Relaxed structures from a DFT study of interstitial N at the (113) twin boundary in C54 TiSi2

They can include metastable forms and reference structures, such as a clean host or a free molecule. Learned potentials proposed many of the starting structures, and made any amorphous part.

A slab (1 N, 96 Si and 48 Ti atoms), relaxed in r2SCAN with the first 20 atoms held:
145
Lattice="9.5151 0 0 3.6002 7.5218 0 0 0 40.75" pbc="T T F"
Si 5.832 3.123 18.405
Si 10.589 3.123 18.405
Si 4.633 6.003 18.535
Si 9.391 6.003 18.535
Ti 3.577 1.875 18.972
Ti 8.335 1.875 18.972
Si 1.158 0.936 19.682
Si 5.915 0.936 19.682
Ti 2.395 4.929 19.682
Ti 7.152 4.929 19.682
Si 4.847 6.037 20.796
Si 9.605 6.037 20.796
Si 2.337 2.722 20.983
Si 7.095 2.722 20.983
Si 7.171 7.128 21.169
Si 11.928 7.128 21.169
Ti 4.743 3.61 21.492
Ti 9.501 3.61 21.492
Ti 1.103 0.764 22.145
Ti 5.861 0.764 22.145
Si 3.62 1.437 6.5
Si 8.378 1.437 6.5
Si 5.986 4.774 6.722
Si 10.744 4.774 6.722
Si 1.206 0.368 7.07
Si 5.964 0.368 7.07
Ti 3.625 3.853 7.303
Ti 8.383 3.853 7.303
Si 5.994 2.652 7.943
Si 10.752 2.652 7.943
Ti 7.216 6.765 7.853
Ti 11.973 6.765 7.853
Si 4.798 5.711 8.592
Si 9.555 5.711 8.592
Si 3.582 1.589 8.893
Si 8.34 1.589 8.893
Si 2.404 4.487 9.41
Si 7.162 4.487 9.41
Ti 1.212 0.486 9.661
Ti 5.97 0.486 9.661
Ti 4.811 3.353 10.214
Ti 9.569 3.353 10.214
Si 7.216 6.82 10.403
Si 11.974 6.82 10.403
Si 2.438 2.23 11.026
Si 7.195 2.23 11.026
Si 4.76 5.723 11.156
Si 9.518 5.723 11.156
Si 4.736 1.112 11.779
Si 9.494 1.112 11.779
Ti 2.406 4.583 11.959
Ti 7.164 4.583 11.959
Ti 5.988 7.487 12.543
Ti 10.745 7.487 12.543
Si 4.802 3.428 12.765
Si 9.56 3.428 12.765
Si 3.641 6.334 13.337
Si 8.398 6.334 13.337
Si 2.361 2.324 13.533
Si 7.119 2.324 13.533
Si 5.945 5.223 14.09
Si 10.703 5.223 14.09
Ti 4.767 1.169 14.316
Ti 9.525 1.169 14.316
Ti 3.588 4.081 14.92
Ti 8.346 4.081 14.92
Si 2.417 0.014 15.095
Si 7.175 0.014 15.095
Si 5.989 2.917 15.717
Si 10.747 2.917 15.717
Si 3.559 6.45 15.858
Si 8.317 6.45 15.858
Si 3.535 1.815 16.439
Si 8.292 1.816 16.439
Ti 5.987 5.264 16.627
Ti 10.745 5.264 16.627
Ti 1.187 0.714 17.243
Ti 5.945 0.714 17.243
Si 3.604 4.074 17.487
Si 8.362 4.074 17.487
Si 7.144 7.067 18.029
Si 11.901 7.067 18.029
Si 2.357 4.874 22.311
Si 7.117 4.873 22.314
Si 3.531 1.901 22.947
Si 8.288 1.902 22.946
Si 4.8 5.93 23.193
Si 9.554 5.929 23.192
Si 5.936 3.078 23.694
Si 10.695 3.078 23.688
Ti 11.907 7.059 23.847
Ti 7.149 7.059 23.853
Ti 3.537 4.168 24.48
Ti 8.295 4.167 24.489
Si 1.14 0.723 24.68
Si 5.894 0.721 24.681
Si 5.933 5.324 25.304
Si 10.693 5.32 25.291
Si 3.591 1.816 25.458
Si 8.343 1.815 25.453
Si 3.61 6.435 26.02
Si 8.363 6.434 26.028
Ti 5.945 2.957 26.249
Ti 10.705 2.954 26.237
Ti 2.355 0.071 26.829
Ti 7.115 0.064 26.823
Si 3.522 4.125 27.005
Si 8.293 4.116 27.028
Si 4.715 1.201 27.624
Si 9.465 1.205 27.607
Si 6.005 5.243 27.786
Si 10.723 5.221 27.765
Si 2.422 2.31 28.393
Si 7.175 2.296 28.408
Ti 3.596 6.375 28.573
Ti 8.359 6.364 28.579
Ti 4.78 3.478 29.078
Ti 9.51 3.455 29.15
Si 2.363 0.013 29.404
Si 10.72 7.497 29.381
Si 2.364 4.558 29.853
Si 7.142 4.596 29.977
Si 9.589 1.066 30.126
Si 4.82 1.12 30.172
Si 9.546 5.724 30.731
Si 4.827 5.789 30.721
Ti 2.416 2.185 31.021
Ti 7.224 2.215 31.039
Si 4.888 3.444 31.469
Ti 11.902 6.772 31.533
Ti 7.224 6.867 31.531
Si 9.658 3.441 31.614
Si 2.64 4.388 32.235
Si 5.966 0.407 32.306
Si 6.929 4.478 32.474
Si 9.862 0.922 32.589
Ti 9.365 5.525 33.263
Ti 4.636 5.738 33.271
Si 2.512 0.674 33.48
Si 8.38 2.887 33.529
Ti 4.239 2.493 33.551
Ti 10.944 2.999 33.854
N 3.244 4.073 34.152
Si 11.739 5.62 34.285
Si 7.001 6.041 34.259

A slab (96 Si and 48 Ti atoms), relaxed in r2SCAN with the first 20 atoms held:
144
Lattice="9.5151 0 0 3.6002 7.5218 0 0 0 40.75" pbc="T T F"
Si 5.832 3.123 18.405
Si 10.589 3.123 18.405
Si 4.633 6.003 18.535
Si 9.391 6.003 18.535
Ti 3.577 1.875 18.972
Ti 8.335 1.875 18.972
Si 1.158 0.936 19.682
Si 5.915 0.936 19.682
Ti 2.395 4.929 19.682
Ti 7.152 4.929 19.682
Si 4.847 6.037 20.796
Si 9.605 6.037 20.796
Si 2.337 2.722 20.983
Si 7.095 2.722 20.983
Si 7.171 7.128 21.169
Si 11.928 7.128 21.169
Ti 4.743 3.61 21.492
Ti 9.501 3.61 21.492
Ti 1.103 0.764 22.145
Ti 5.861 0.764 22.145
Si 3.592 1.439 6.503
Si 8.352 1.439 6.503
Si 5.987 4.774 6.723
Si 10.745 4.774 6.723
Si 1.197 0.368 7.069
Si 5.954 0.368 7.069
Ti 3.627 3.854 7.304
Ti 8.384 3.854 7.304
Si 5.997 2.652 7.943
Si 10.754 2.652 7.943
Ti 7.217 6.765 7.853
Ti 11.975 6.765 7.853
Si 4.799 5.712 8.592
Si 9.556 5.712 8.592
Si 3.584 1.588 8.895
Si 8.341 1.588 8.895
Si 2.404 4.486 9.41
Si 7.162 4.486 9.41
Ti 1.212 0.486 9.661
Ti 5.969 0.486 9.661
Ti 4.812 3.353 10.213
Ti 9.569 3.353 10.213
Si 7.216 6.82 10.404
Si 11.974 6.82 10.403
Si 2.438 2.229 11.026
Si 7.195 2.229 11.026
Si 4.761 5.723 11.156
Si 9.518 5.723 11.156
Si 4.736 1.112 11.779
Si 9.494 1.112 11.779
Ti 2.407 4.583 11.959
Ti 7.164 4.583 11.959
Ti 5.988 7.487 12.543
Ti 10.745 7.487 12.543
Si 4.803 3.428 12.765
Si 9.56 3.428 12.765
Si 3.641 6.334 13.337
Si 8.398 6.334 13.337
Si 2.361 2.324 13.533
Si 7.119 2.324 13.533
Si 5.946 5.223 14.09
Si 10.703 5.223 14.09
Ti 4.767 1.169 14.316
Ti 9.525 1.169 14.315
Ti 3.588 4.081 14.92
Ti 8.346 4.081 14.92
Si 2.418 0.014 15.095
Si 7.175 0.014 15.095
Si 5.989 2.917 15.717
Si 10.747 2.917 15.717
Si 3.559 6.45 15.858
Si 8.317 6.45 15.858
Si 3.535 1.816 16.439
Si 8.293 1.816 16.439
Ti 5.987 5.264 16.627
Ti 10.745 5.264 16.627
Ti 1.187 0.714 17.243
Ti 5.945 0.714 17.243
Si 3.604 4.074 17.487
Si 8.362 4.074 17.487
Si 7.144 7.067 18.029
Si 11.901 7.067 18.028
Si 2.356 4.874 22.311
Si 7.117 4.872 22.314
Si 3.53 1.901 22.945
Si 8.289 1.902 22.945
Si 4.799 5.93 23.192
Si 9.554 5.928 23.194
Si 5.936 3.077 23.694
Si 10.693 3.079 23.689
Ti 11.905 7.059 23.846
Ti 7.149 7.059 23.854
Ti 3.536 4.167 24.481
Ti 8.293 4.167 24.49
Si 1.137 0.724 24.677
Si 5.892 0.72 24.683
Si 5.932 5.324 25.301
Si 10.689 5.322 25.3
Si 3.592 1.818 25.456
Si 8.337 1.814 25.451
Si 3.606 6.435 26.016
Si 8.36 6.436 26.034
Ti 5.945 2.961 26.25
Ti 10.701 2.953 26.236
Ti 2.355 0.071 26.821
Ti 7.108 0.064 26.833
Si 3.524 4.125 27.008
Si 8.3 4.116 27.031
Si 4.704 1.214 27.625
Si 9.46 1.199 27.597
Si 6 5.247 27.781
Si 10.735 5.214 27.78
Si 2.425 2.315 28.388
Si 7.178 2.296 28.409
Ti 3.584 6.366 28.559
Ti 8.363 6.384 28.59
Ti 9.519 3.446 29.145
Ti 4.789 3.488 29.088
Si 2.356 0.015 29.383
Si 10.704 7.504 29.396
Si 2.368 4.551 29.928
Si 7.139 4.603 29.954
Si 9.566 1.05 30.096
Si 4.807 1.174 30.22
Si 9.554 5.714 30.732
Si 4.825 5.794 30.678
Ti 2.361 2.152 30.985
Ti 7.211 2.217 31.049
Si 4.973 3.512 31.548
Ti 11.938 6.684 31.497
Ti 7.221 6.865 31.511
Si 9.656 3.463 31.622
Si 6.175 0.269 32.312
Si 2.812 4.215 32.329
Si 6.997 4.512 32.45
Si 9.733 0.939 32.551
Ti 4.418 1.774 33.149
Ti 4.64 5.865 33.203
Ti 9.317 5.522 33.289
Si 2.355 0.546 33.458
Si 8.338 2.866 33.541
Ti 10.877 2.884 33.799
Si 11.755 5.447 34.176
Si 6.993 6.044 34.268

A slab (1 N, 96 Si and 48 Ti atoms), relaxed in r2SCAN with the first 20 atoms held:
145
Lattice="9.5151 0 0 3.6002 7.5218 0 0 0 40.75" pbc="T T F"
Si 5.832 3.123 18.405
Si 10.589 3.123 18.405
Si 4.633 6.003 18.535
Si 9.391 6.003 18.535
Ti 3.577 1.875 18.972
Ti 8.335 1.875 18.972
Si 1.158 0.936 19.682
Si 5.915 0.936 19.682
Ti 2.395 4.929 19.682
Ti 7.152 4.929 19.682
Si 4.847 6.037 20.796
Si 9.605 6.037 20.796
Si 2.337 2.722 20.983
Si 7.095 2.722 20.983
Si 7.171 7.128 21.169
Si 11.928 7.128 21.169
Ti 4.743 3.61 21.492
Ti 9.501 3.61 21.492
Ti 1.103 0.764 22.145
Ti 5.861 0.764 22.145
Si 3.62 1.436 6.5
Si 8.376 1.437 6.502
Si 5.987 4.774 6.723
Si 10.745 4.773 6.723
Si 1.207 0.367 7.07
Si 5.965 0.367 7.07
Ti 3.626 3.852 7.303
Ti 8.384 3.853 7.303
Si 5.994 2.651 7.944
Si 10.752 2.651 7.943
Ti 7.217 6.764 7.853
Ti 11.975 6.764 7.853
Si 4.799 5.71 8.592
Si 9.556 5.711 8.592
Si 3.582 1.588 8.893
Si 8.341 1.588 8.894
Si 2.405 4.486 9.41
Si 7.162 4.487 9.41
Ti 1.213 0.486 9.661
Ti 5.97 0.486 9.661
Ti 4.812 3.352 10.214
Ti 9.569 3.352 10.214
Si 7.217 6.82 10.403
Si 11.974 6.82 10.404
Si 2.438 2.229 11.026
Si 7.195 2.229 11.027
Si 4.761 5.723 11.156
Si 9.518 5.723 11.156
Si 4.736 1.111 11.78
Si 9.494 1.111 11.779
Ti 2.407 4.582 11.959
Ti 7.164 4.582 11.959
Ti 5.988 7.486 12.543
Ti 10.746 7.486 12.543
Si 4.803 3.428 12.765
Si 9.56 3.428 12.766
Si 3.641 6.334 13.337
Si 8.399 6.334 13.338
Si 2.361 2.324 13.533
Si 7.119 2.324 13.533
Si 5.946 5.222 14.09
Si 10.703 5.222 14.09
Ti 4.767 1.169 14.316
Ti 9.525 1.168 14.316
Ti 3.588 4.081 14.92
Ti 8.346 4.081 14.92
Si 2.418 0.013 15.095
Si 7.175 0.013 15.095
Si 5.989 2.917 15.717
Si 10.747 2.917 15.717
Si 3.559 6.45 15.858
Si 8.317 6.45 15.858
Si 3.535 1.815 16.439
Si 8.292 1.815 16.439
Ti 5.987 5.264 16.628
Ti 10.745 5.264 16.628
Ti 1.187 0.714 17.243
Ti 5.945 0.714 17.243
Si 3.605 4.074 17.487
Si 8.362 4.074 17.487
Si 7.144 7.067 18.029
Si 11.901 7.067 18.029
Si 2.359 4.874 22.313
Si 7.117 4.873 22.314
Si 3.531 1.903 22.947
Si 8.288 1.903 22.947
Si 4.797 5.929 23.192
Si 9.554 5.929 23.192
Si 5.938 3.076 23.692
Si 10.695 3.078 23.689
Ti 11.906 7.059 23.85
Ti 7.148 7.059 23.851
Ti 3.536 4.167 24.486
Ti 8.294 4.167 24.489
Si 1.134 0.723 24.68
Si 5.893 0.721 24.683
Si 5.935 5.321 25.295
Si 10.693 5.323 25.294
Si 3.59 1.815 25.455
Si 8.346 1.813 25.456
Si 3.601 6.434 26.023
Si 8.361 6.432 26.026
Ti 5.944 2.955 26.243
Ti 10.7 2.956 26.236
Ti 2.353 0.062 26.823
Ti 7.111 0.064 26.829
Si 3.535 4.116 27.019
Si 8.293 4.114 27.029
Si 4.71 1.208 27.621
Si 9.468 1.21 27.62
Si 5.957 5.232 27.771
Si 10.709 5.231 27.769
Si 2.412 2.307 28.372
Si 7.169 2.304 28.392
Ti 3.581 6.378 28.563
Ti 8.341 6.38 28.572
Ti 4.756 3.462 29.15
Ti 9.521 3.461 29.162
Si 5.954 7.516 29.381
Si 10.698 7.501 29.398
Si 2.328 4.605 29.873
Si 7.103 4.604 29.877
Si 4.796 1.079 30.147
Si 9.539 1.079 30.144
Si 9.517 5.748 30.733
Si 4.759 5.757 30.712
Ti 2.435 2.232 30.936
Ti 7.172 2.239 30.968
Ti 7.073 6.927 31.619
Ti 11.842 6.896 31.614
Si 4.841 3.422 31.693
Si 9.58 3.43 31.698
Si 2.635 4.419 32.213
Si 7.283 4.466 32.245
Si 1.034 0.52 32.322
Si 5.778 0.499 32.351
Si 8.593 1.837 33.22
Si 3.803 1.935 33.248
Ti 4.725 5.657 33.233
Ti 9.463 5.549 33.336
Ti 6.207 2.786 33.728
Ti 10.866 2.981 33.845
Si 7.006 5.574 34.225
Si 11.936 5.586 34.265
N 10.511 4.654 34.711

A slab (1 N, 96 Si and 48 Ti atoms), relaxed in r2SCAN with the first 20 atoms held:
145
Lattice="9.5151 0 0 3.6002 7.5218 0 0 0 40.75" pbc="T T F"
Si 5.832 3.123 18.405
Si 10.589 3.123 18.405
Si 4.633 6.003 18.535
Si 9.391 6.003 18.535
Ti 3.577 1.875 18.972
Ti 8.335 1.875 18.972
Si 1.158 0.936 19.682
Si 5.915 0.936 19.682
Ti 2.395 4.929 19.682
Ti 7.152 4.929 19.682
Si 4.847 6.037 20.796
Si 9.605 6.037 20.796
Si 2.337 2.722 20.983
Si 7.095 2.722 20.983
Si 7.171 7.128 21.169
Si 11.928 7.128 21.169
Ti 4.743 3.61 21.492
Ti 9.501 3.61 21.492
Ti 1.103 0.764 22.145
Ti 5.861 0.764 22.145
N 2.541 5.268 6.32
Si 10.45 4.727 6.408
Si 3.663 1.439 6.527
Si 8.491 1.383 6.469
Si 6.014 4.719 6.826
Si 5.953 0.34 7.054
Si 1.261 0.424 7.077
Ti 8.374 3.802 7.292
Ti 3.56 3.925 7.253
Ti 11.962 6.658 7.74
Ti 7.193 6.763 7.857
Si 6.034 2.59 7.968
Si 10.706 2.677 7.968
Si 9.569 5.676 8.582
Si 4.807 5.678 8.678
Si 3.579 1.582 8.914
Si 8.321 1.569 8.862
Si 7.159 4.508 9.409
Si 2.395 4.472 9.454
Ti 1.215 0.487 9.658
Ti 5.954 0.477 9.656
Ti 4.824 3.346 10.222
Ti 9.549 3.349 10.222
Si 7.218 6.824 10.409
Si 11.984 6.823 10.384
Si 2.428 2.237 11.029
Si 7.199 2.22 11.03
Si 9.519 5.721 11.149
Si 4.759 5.719 11.181
Si 4.735 1.12 11.781
Si 9.486 1.114 11.775
Ti 2.405 4.587 11.967
Ti 7.164 4.58 11.961
Ti 5.988 7.488 12.543
Ti 10.744 7.485 12.54
Si 4.802 3.429 12.769
Si 9.561 3.429 12.77
Si 3.634 6.339 13.342
Si 8.399 6.332 13.338
Si 2.359 2.324 13.54
Si 7.117 2.322 13.535
Si 5.947 5.222 14.091
Si 10.696 5.225 14.093
Ti 4.764 1.167 14.315
Ti 9.525 1.168 14.315
Ti 3.585 4.083 14.919
Ti 8.343 4.082 14.921
Si 2.416 0.013 15.094
Si 7.175 0.014 15.095
Si 5.986 2.917 15.716
Si 10.744 2.918 15.718
Si 3.558 6.45 15.86
Si 8.315 6.451 15.859
Si 3.534 1.815 16.44
Si 8.291 1.815 16.439
Ti 5.986 5.264 16.627
Ti 10.744 5.264 16.629
Ti 1.186 0.714 17.243
Ti 5.944 0.715 17.243
Si 3.604 4.074 17.487
Si 8.362 4.074 17.487
Si 7.143 7.067 18.028
Si 11.9 7.066 18.03
Si 2.359 4.874 22.313
Si 7.117 4.873 22.313
Si 3.53 1.903 22.947
Si 8.288 1.903 22.947
Si 4.797 5.929 23.192
Si 9.555 5.929 23.192
Si 5.938 3.077 23.69
Si 10.696 3.077 23.69
Ti 7.149 7.059 23.85
Ti 11.906 7.059 23.85
Ti 3.537 4.167 24.487
Ti 8.294 4.167 24.487
Si 1.135 0.722 24.681
Si 5.893 0.722 24.681
Si 5.936 5.322 25.294
Si 10.693 5.322 25.294
Si 3.59 1.814 25.456
Si 8.347 1.814 25.456
Si 3.602 6.434 26.025
Si 8.36 6.434 26.025
Ti 5.944 2.955 26.238
Ti 10.702 2.955 26.238
Ti 2.353 0.064 26.826
Ti 7.111 0.064 26.826
Si 3.537 4.113 27.023
Si 8.295 4.113 27.023
Si 4.709 1.211 27.62
Si 9.466 1.211 27.62
Si 5.956 5.232 27.771
Si 10.713 5.232 27.77
Si 2.408 2.306 28.386
Si 7.166 2.306 28.387
Ti 3.584 6.381 28.566
Ti 8.341 6.381 28.566
Ti 4.761 3.463 29.154
Ti 9.518 3.462 29.154
Si 5.946 7.505 29.39
Si 10.703 7.505 29.391
Si 2.343 4.604 29.872
Si 7.101 4.604 29.873
Si 4.792 1.081 30.144
Si 9.55 1.081 30.144
Si 4.756 5.742 30.722
Si 9.514 5.742 30.722
Ti 2.425 2.244 30.958
Ti 7.182 2.244 30.958
Ti 7.084 6.909 31.613
Ti 11.841 6.909 31.613
Si 4.834 3.434 31.694
Si 9.591 3.433 31.694
Si 2.539 4.461 32.238
Si 7.296 4.461 32.239
Si 1.028 0.502 32.33
Si 5.785 0.502 32.33
Si 3.873 1.881 33.247
Si 8.631 1.882 33.248
Ti 4.719 5.644 33.244
Ti 9.476 5.644 33.244
Ti 1.47 2.78 33.712
Ti 6.227 2.779 33.713
Si 7.047 5.504 34.253
Si 11.804 5.504 34.252

A slab (1 N, 96 Si and 48 Ti atoms), relaxed in r2SCAN with the first 20 atoms held:
145
Lattice="9.5151 0 0 3.6002 7.5218 0 0 0 40.75" pbc="T T F"
Si 5.832 3.123 18.405
Si 10.589 3.123 18.405
Si 4.633 6.003 18.535
Si 9.391 6.003 18.535
Ti 3.577 1.875 18.972
Ti 8.335 1.875 18.972
Si 1.158 0.936 19.682
Si 5.915 0.936 19.682
Ti 2.395 4.929 19.682
Ti 7.152 4.929 19.682
Si 4.847 6.037 20.796
Si 9.605 6.037 20.796
Si 2.337 2.722 20.983
Si 7.095 2.722 20.983
Si 7.171 7.128 21.169
Si 11.928 7.128 21.169
Ti 4.743 3.61 21.492
Ti 9.501 3.61 21.492
Ti 1.103 0.764 22.145
Ti 5.861 0.764 22.145
Si 4.881 5.558 6.323
Si 8.902 1.506 6.424
N 8.405 5.713 6.494
Si 9.647 6.981 6.698
Si 4.684 1.341 6.824
Si 1.344 0.246 7.037
Si 10.935 4.607 6.981
Ti 8.432 3.936 7.271
Ti 3.729 3.67 7.376
Ti 7.218 6.616 7.797
Ti 12.061 6.712 7.758
Si 1.209 2.501 8.02
Si 6.18 2.739 8.095
Si 4.913 5.575 8.702
Si 8.299 1.576 8.779
Si 3.433 1.559 8.889
Si 9.688 5.599 8.855
Si 2.464 4.512 9.432
Si 7.143 4.538 9.43
Ti 5.929 0.493 9.476
Ti 1.209 0.445 9.658
Ti 9.555 3.346 10.213
Ti 4.781 3.37 10.209
Si 7.22 6.833 10.412
Si 11.964 6.838 10.363
Si 7.18 2.204 10.988
Si 2.421 2.211 11.07
Si 4.753 5.723 11.211
Si 9.521 5.714 11.254
Si 4.748 1.102 11.718
Si 9.49 1.118 11.776
Ti 2.412 4.587 11.977
Ti 7.177 4.577 11.966
Ti 10.759 7.488 12.545
Ti 5.994 7.489 12.556
Si 4.812 3.421 12.765
Si 9.572 3.423 12.768
Si 3.635 6.337 13.354
Si 8.378 6.343 13.359
Si 7.109 2.327 13.519
Si 2.358 2.319 13.552
Si 5.938 5.223 14.09
Si 10.707 5.226 14.102
Ti 4.768 1.169 14.297
Ti 9.519 1.169 14.313
Ti 3.588 4.082 14.918
Ti 8.344 4.083 14.914
Si 2.416 0.009 15.099
Si 7.172 0.019 15.094
Si 5.992 2.911 15.715
Si 10.743 2.916 15.725
Si 3.562 6.447 15.866
Si 8.318 6.45 15.869
Si 3.539 1.812 16.434
Si 8.292 1.816 16.439
Ti 5.987 5.261 16.629
Ti 10.745 5.264 16.631
Ti 1.188 0.714 17.244
Ti 5.947 0.714 17.245
Si 3.605 4.072 17.487
Si 8.361 4.075 17.486
Si 7.141 7.066 18.031
Si 11.901 7.068 18.029
Si 2.359 4.873 22.314
Si 7.117 4.874 22.313
Si 3.53 1.902 22.946
Si 8.288 1.903 22.947
Si 4.797 5.928 23.192
Si 9.555 5.928 23.193
Si 5.938 3.076 23.69
Si 10.696 3.076 23.69
Ti 7.149 7.059 23.85
Ti 11.906 7.059 23.849
Ti 3.537 4.167 24.488
Ti 8.294 4.167 24.487
Si 1.135 0.722 24.682
Si 5.892 0.722 24.682
Si 5.935 5.321 25.295
Si 10.693 5.321 25.295
Si 3.59 1.813 25.456
Si 8.347 1.814 25.456
Si 3.602 6.433 26.025
Si 8.359 6.433 26.025
Ti 5.944 2.954 26.239
Ti 10.702 2.954 26.239
Ti 2.353 0.063 26.827
Ti 7.111 0.063 26.827
Si 3.537 4.113 27.023
Si 8.294 4.113 27.023
Si 4.708 1.21 27.62
Si 9.466 1.21 27.62
Si 5.956 5.232 27.771
Si 10.713 5.232 27.771
Si 2.408 2.305 28.387
Si 7.166 2.305 28.387
Ti 3.583 6.38 28.567
Ti 8.341 6.38 28.567
Ti 4.76 3.462 29.155
Ti 9.518 3.462 29.155
Si 5.946 7.505 29.391
Si 10.703 7.505 29.391
Si 2.343 4.603 29.873
Si 7.1 4.603 29.873
Si 4.792 1.081 30.145
Si 9.549 1.081 30.145
Si 4.756 5.742 30.722
Si 9.513 5.742 30.722
Ti 2.424 2.243 30.959
Ti 7.182 2.243 30.959
Ti 7.083 6.908 31.614
Ti 11.841 6.908 31.614
Si 4.834 3.433 31.695
Si 9.592 3.433 31.695
Si 2.539 4.46 32.239
Si 7.297 4.46 32.239
Si 1.027 0.502 32.331
Si 5.785 0.502 32.331
Si 3.873 1.882 33.248
Si 8.631 1.882 33.248
Ti 4.718 5.644 33.245
Ti 9.476 5.644 33.245
Ti 1.469 2.779 33.714
Ti 6.227 2.779 33.714
Si 7.046 5.504 34.253
Si 11.803 5.504 34.253

A slab (96 Si and 48 Ti atoms), relaxed in r2SCAN with the first 20 atoms held:
144
Lattice="9.5151 0 0 3.6002 7.5218 0 0 0 40.75" pbc="T T F"
Si 5.832 3.123 18.405
Si 10.589 3.123 18.405
Si 4.633 6.003 18.535
Si 9.391 6.003 18.535
Ti 3.577 1.875 18.972
Ti 8.335 1.875 18.972
Si 1.158 0.936 19.682
Si 5.915 0.936 19.682
Ti 2.395 4.929 19.682
Ti 7.152 4.929 19.682
Si 4.847 6.037 20.796
Si 9.605 6.037 20.796
Si 2.337 2.722 20.983
Si 7.095 2.722 20.983
Si 7.171 7.128 21.169
Si 11.928 7.128 21.169
Ti 4.743 3.61 21.492
Ti 9.501 3.61 21.492
Ti 1.103 0.764 22.145
Ti 5.861 0.764 22.145
Si 8.937 1.437 6.489
Si 10.846 4.717 6.611
Si 5.904 4.873 6.627
Si 9.604 6.783 6.799
Si 4.679 1.309 6.898
Si 1.385 0.187 7.059
Ti 8.413 3.974 7.25
Ti 3.648 3.811 7.32
Ti 11.998 6.732 7.847
Ti 7.227 6.695 7.88
Si 10.717 2.64 7.978
Si 6.168 2.798 7.998
Si 4.811 5.659 8.627
Si 3.385 1.607 8.845
Si 8.277 1.616 8.806
Si 9.665 5.546 8.806
Si 2.414 4.496 9.429
Si 7.176 4.518 9.448
Ti 5.938 0.504 9.477
Ti 1.189 0.476 9.655
Ti 9.565 3.348 10.222
Ti 4.798 3.362 10.187
Si 7.203 6.835 10.41
Si 11.968 6.835 10.397
Si 7.173 2.206 11.004
Si 2.427 2.217 11.062
Si 4.766 5.72 11.17
Si 9.511 5.715 11.237
Si 4.751 1.103 11.718
Si 9.48 1.121 11.781
Ti 2.413 4.586 11.981
Ti 7.169 4.579 11.977
Ti 10.752 7.49 12.546
Ti 5.993 7.487 12.551
Si 4.807 3.421 12.751
Si 9.567 3.422 12.779
Si 3.64 6.34 13.341
Si 8.379 6.341 13.354
Si 2.357 2.317 13.548
Si 7.112 2.325 13.527
Si 5.935 5.221 14.092
Si 10.705 5.224 14.101
Ti 4.766 1.169 14.295
Ti 9.521 1.167 14.315
Ti 3.585 4.081 14.912
Ti 8.34 4.083 14.919
Si 2.416 0.009 15.097
Si 7.17 0.018 15.096
Si 5.988 2.911 15.717
Si 10.743 2.916 15.726
Si 3.56 6.448 15.86
Si 8.319 6.45 15.867
Si 3.538 1.812 16.434
Si 8.29 1.815 16.439
Ti 5.987 5.262 16.629
Ti 10.745 5.264 16.631
Ti 1.188 0.713 17.244
Ti 5.946 0.713 17.245
Si 3.605 4.072 17.485
Si 8.361 4.074 17.487
Si 7.142 7.067 18.029
Si 11.902 7.068 18.027
Si 2.359 4.873 22.314
Si 7.116 4.873 22.313
Si 3.53 1.902 22.947
Si 8.288 1.903 22.947
Si 4.796 5.928 23.193
Si 9.553 5.928 23.193
Si 5.936 3.076 23.691
Si 10.694 3.076 23.691
Ti 7.147 7.059 23.85
Ti 11.905 7.059 23.849
Ti 3.535 4.167 24.488
Ti 8.292 4.167 24.488
Si 1.133 0.721 24.682
Si 5.89 0.721 24.682
Si 5.933 5.321 25.295
Si 10.691 5.321 25.295
Si 3.587 1.813 25.456
Si 8.345 1.813 25.457
Si 3.599 6.433 26.025
Si 8.356 6.433 26.026
Ti 5.942 2.954 26.239
Ti 10.699 2.954 26.239
Ti 2.35 0.063 26.827
Ti 7.107 0.063 26.827
Si 3.534 4.112 27.024
Si 8.291 4.112 27.024
Si 4.705 1.21 27.621
Si 9.462 1.21 27.621
Si 5.952 5.231 27.772
Si 10.71 5.231 27.772
Si 2.404 2.305 28.388
Si 7.162 2.305 28.388
Ti 3.579 6.379 28.567
Ti 8.337 6.379 28.567
Ti 4.756 3.462 29.156
Ti 9.514 3.462 29.156
Si 5.941 7.504 29.392
Si 10.699 7.504 29.392
Si 2.338 4.603 29.874
Si 7.096 4.603 29.874
Si 4.787 1.08 30.145
Si 9.545 1.08 30.145
Si 4.751 5.741 30.724
Si 9.509 5.741 30.723
Ti 2.419 2.242 30.96
Ti 7.176 2.242 30.96
Ti 7.079 6.907 31.615
Ti 11.836 6.907 31.615
Si 4.828 3.433 31.696
Si 9.586 3.433 31.696
Si 2.533 4.459 32.241
Si 7.29 4.459 32.241
Si 1.022 0.501 32.332
Si 5.779 0.501 32.332
Si 3.866 1.881 33.248
Si 8.623 1.881 33.248
Ti 4.712 5.643 33.246
Ti 9.47 5.643 33.246
Ti 1.461 2.779 33.716
Ti 6.219 2.779 33.716
Si 7.04 5.503 34.254
Si 11.798 5.503 34.254
